Relaxed crystal structures

Ge2Si2OS7 (I41/a), relaxed in r2SCAN:
{"group": "I4_1/a", "origin": 1, "cell": {"a": 11.034, "c": 19.231}, "sites": [["Ge", "16f", 0.136, 0.0759, 0.0636], ["Si", "16f", 0.3854, 0.0766, 0.1896], ["S", "8e", 0, 0, 0.1376], ["S", "16f", 0.2296, 0.9416, -0.0025], ["S", "16f", 0.2806, 0.1794, 0.1186], ["S", "16f", 0.277, -0.0434, 0.2492], ["O", "8e", 0, 0, 0.4069]]}

BeGeS2Cl2 (I-42d), relaxed in r2SCAN:
{"group": "I-42d", "cell": {"a": 11.22, "c": 18.473}, "sites": [["Ge", "16e", 0.0896, 0.1251, 0.0649], ["S", "8c", 0, 0, 0.1413], ["S", "16e", 0.2317, 0.0381, -0.0005], ["S", "8d", 0.2056, 0.25, 0.125], ["Be", "16e", 0.9238, 0.1253, 0.5633], ["Cl", "8c", 0, 0, 0.6284], ["Cl", "16e", 0.0451, 0.2055, 0.4979], ["Cl", "8d", 0.6624, 0.25, 0.125]]}

BeGeS2Cl2 (I41/a), relaxed in r2SCAN:
{"group": "I4_1/a", "origin": 1, "cell": {"a": 12.868, "c": 14.561}, "sites": [["Ge", "16f", 0.0201, 0.1673, 0.0584], ["S", "16f", 0.1497, 0.0548, 0.0777], ["S", "16f", 0.919, 0.1707, 0.1821], ["Be", "16f", 0.0131, 0.1749, 0.5585], ["Cl", "16f", 0.1433, 0.082, 0.551], ["Cl", "16f", 0.943, 0.171, 0.6839]]}

MgBe3Ge4S8Cl8 (Cc), relaxed in r2SCAN:
{"group": "Cc", "cell": {"a": 15.807, "b": 16.211, "c": 12.297, "beta": 130.68}, "sites": [["Ge", "4a", 0.9566, 0.8946, 0.128], ["Ge", "4a", 0.1733, 0.8575, 0.1306], ["Ge", "4a", 0.9164, 0.7709, 0.8708], ["Ge", "4a", 0.9548, 0.9812, 0.8712], ["S", "4a", 0.1405, 0.8749, 0.28], ["S", "4a", 0.8589, 0.8761, 0.7195], ["S", "4a", 0.8629, 0.7824, -0.0023], ["S", "4a", 0.1377, 0.9702, 0.003], ["S", "4a", 0.0971, 0.7443, -0.0012], ["S", "4a", 0.9029, 0.0087, -0.0017], ["S", "4a", 0.8988, 0.9008, 0.2509], ["S", "4a", 0.3556, 0.849, 0.2556], ["Mg", "4a", 0.549, 0.9856, 0.1268], ["Be", "4a", 0.5404, 0.8859, 0.866], ["Be", "4a", 0.5888, 0.7723, 0.1293], ["Be", "4a", 0.3317, 0.8511, 0.8696], ["Cl", "4a", 0.579, 0.1123, 0.2379], ["Cl", "4a", 0.663, 0.6664, 0.2432], ["Cl", "4a", 0.6439, 0.8674, 0.2676], ["Cl", "4a", 0.3724, 0.8678, 0.7437], ["Cl", "4a", 0.42, 0.7549, 0.0073], ["Cl", "4a", 0.3578, 0.9561, 0.977], ["Cl", "4a", 0.5906, -0.0057, 0.9742], ["Cl", "4a", 0.6252, 0.7879, 0.9999]]}

LiBe2AlGe4S8Cl8 (Cc), relaxed in r2SCAN:
{"group": "Cc", "cell": {"a": 15.929, "b": 16.362, "c": 12.372, "beta": 131.22}, "sites": [["Ge", "4a", 0.9566, 0.8968, 0.128], ["Ge", "4a", 0.1719, 0.8576, 0.1319], ["Ge", "4a", 0.914, 0.7719, 0.871], ["Ge", "4a", 0.9532, 0.9802, 0.8707], ["S", "4a", 0.1404, 0.8765, 0.2811], ["S", "4a", 0.8562, 0.876, 0.7192], ["S", "4a", 0.8621, 0.7852, 0.9985], ["S", "4a", 0.136, 0.969, 0.0034], ["S", "4a", 0.0946, 0.7455, 0], ["S", "4a", 0.9023, 0.0092, 0.997], ["S", "4a", 0.8982, 0.903, 0.2488], ["S", "4a", 0.3538, 0.8474, 0.2574], ["Li", "4a", 0.5522, 0.9808, 0.1377], ["Al", "4a", 0.5394, 0.8851, 0.8652], ["Be", "4a", 0.5886, 0.772, 0.1473], ["Be", "4a", 0.3291, 0.8529, 0.8868], ["Cl", "4a", 0.575, 0.1153, 0.2274], ["Cl", "4a", 0.6603, 0.6643, 0.2518], ["Cl", "4a", 0.6482, 0.8658, 0.2739], ["Cl", "4a", 0.3615, 0.8643, 0.7409], ["Cl", "4a", 0.4189, 0.7544, 0.0132], ["Cl", "4a", 0.3631, 0.9562, 0.9855], ["Cl", "4a", 0.5918, -0.0031, 0.9809], ["Cl", "4a", 0.6253, 0.7799, 0.0079]]}

LiBe2AlGe4S8Cl8 (C2), relaxed in r2SCAN:
{"group": "C2", "cell": {"a": 22.078, "b": 11.358, "c": 11.106, "beta": 119.79}, "sites": [["Ge", "4c", 0.6894, 0.123, 0.8502], ["Ge", "4c", 0.6883, 0.8711, 0.0265], ["Ge", "4c", 0.5621, 0.91, 0.6844], ["Ge", "4c", 0.5618, 0.0846, 0.9371], ["S", "4c", 0.7621, -0.0017, 0.0137], ["S", "4c", 0.4884, -0.0021, 0.7375], ["S", "4c", 0.6273, 0.0354, 0.6437], ["S", "4c", 0.6239, 0.9573, 0.1057], ["S", "4c", 0.6252, 0.7681, 0.8339], ["S", "4c", 0.6233, 0.2272, 0.9093], ["S", "4c", 0.7519, 0.246, 0.7991], ["S", "2b", 0, 0.2973, 0.5], ["S", "2a", 0, 0.6977, 0], ["Li", "4c", 0.1831, 0.1272, 0.5295], ["Al", "4c", 0.1856, 0.8723, 0.3436], ["Be", "4c", 0.0569, 0.0923, 0.1892], ["Be", "4c", 0.0564, 0.9197, 0.4423], ["Cl", "4c", 0.2638, 0.2437, 0.7138], ["Cl", "2a", 0, 0.1704, 0], ["Cl", "2b", 0, 0.8152, 0.5], ["Cl", "4c", 0.257, 0.985, 0.504], ["Cl", "4c", 0.9981, -0.0034, 0.2506], ["Cl", "4c", 0.1194, 0.9694, 0.1529], ["Cl", "4c", 0.1177, 0.7865, 0.4078], ["Cl", "4c", 0.1146, 0.2139, 0.3195], ["Cl", "4c", 0.1162, 0.0226, 0.5947]]}

LiBe2AlGe4S8Cl8 (P1), relaxed in r2SCAN:
{"group": "P1", "cell": {"a": 13.188, "b": 13.03, "c": 11.881, "alpha": 55.06, "beta": 57.5, "gamma": 89.82}, "sites": [["Ge", "1a", 0.962, 0.108, 0.116], ["Ge", "1a", 0.9286, 0.7754, 0.1126], ["Ge", "1a", 0.2285, 0.0406, 0.8843], ["Ge", "1a", 0.8957, 0.0799, 0.8791], ["Ge", "1a", 0.7878, 0.1297, 0.3889], ["Ge", "1a", 0.8296, 0.4706, 0.3786], ["Ge", "1a", 0.5258, 0.2032, 0.6158], ["Ge", "1a", 0.8597, 0.165, 0.6175], ["S", "1a", 0.0801, 0.9857, 0.1469], ["S", "1a", 0.7843, 0.8681, 0.1515], ["S", "1a", 0.1348, 0.9319, 0.8483], ["S", "1a", 0.0229, 0.2264, 0.8443], ["S", "1a", 0.6726, 0.2552, 0.3555], ["S", "1a", 0.9717, 0.3754, 0.3434], ["S", "1a", 0.6236, 0.316, 0.6445], ["S", "1a", 0.731, 0.0141, 0.6585], ["S", "1a", 0.7458, 0.9811, 0.3627], ["S", "1a", 0.8982, 0.6369, 0.3658], ["S", "1a", 0.3634, 0.2634, 0.6251], ["S", "1a", 0.0086, 0.0979, 0.6418], ["S", "1a", 0.0044, 0.2573, 0.141], ["S", "1a", 0.8608, 0.6089, 0.125], ["S", "1a", 0.3915, 0.9816, 0.8751], ["S", "1a", 0.7478, 0.149, 0.8536], ["Li", "1a", 0.4626, 0.6241, 0.0903], ["Li", "1a", 0.0253, 0.7118, 0.6158], ["Al", "1a", 0.7241, 0.5283, 0.8884], ["Al", "1a", 0.2944, 0.6414, 0.3757], ["Be", "1a", 0.4147, 0.2623, 0.1176], ["Be", "1a", 0.3888, 0.5754, 0.863], ["Be", "1a", 0.3236, 0.9862, 0.3866], ["Be", "1a", 0.3613, 0.6827, 0.6162], ["Cl", "1a", 0.5862, 0.4957, 0.1253], ["Cl", "1a", 0.3021, 0.3672, 0.0961], ["Cl", "1a", 0.6164, 0.4066, 0.8808], ["Cl", "1a", 0.4933, 0.7015, 0.8419], ["Cl", "1a", 0.1795, 0.755, 0.3498], ["Cl", "1a", 0.4465, 0.8851, 0.3911], ["Cl", "1a", 0.1364, 0.8553, 0.6049], ["Cl", "1a", 0.2478, 0.5519, 0.6304], ["Cl", "1a", 0.2393, 0.4844, 0.3796], ["Cl", "1a", 0.3881, 0.1582, 0.3456], ["Cl", "1a", 0.8352, 0.7425, 0.6436], ["Cl", "1a", 0.4947, 0.611, 0.6287], ["Cl", "1a", 0.5042, 0.763, 0.1518], ["Cl", "1a", 0.3677, 0.1006, 0.1402], ["Cl", "1a", 0.8755, 0.4644, 0.8818], ["Cl", "1a", 0.2421, 0.6284, 0.8573]]}
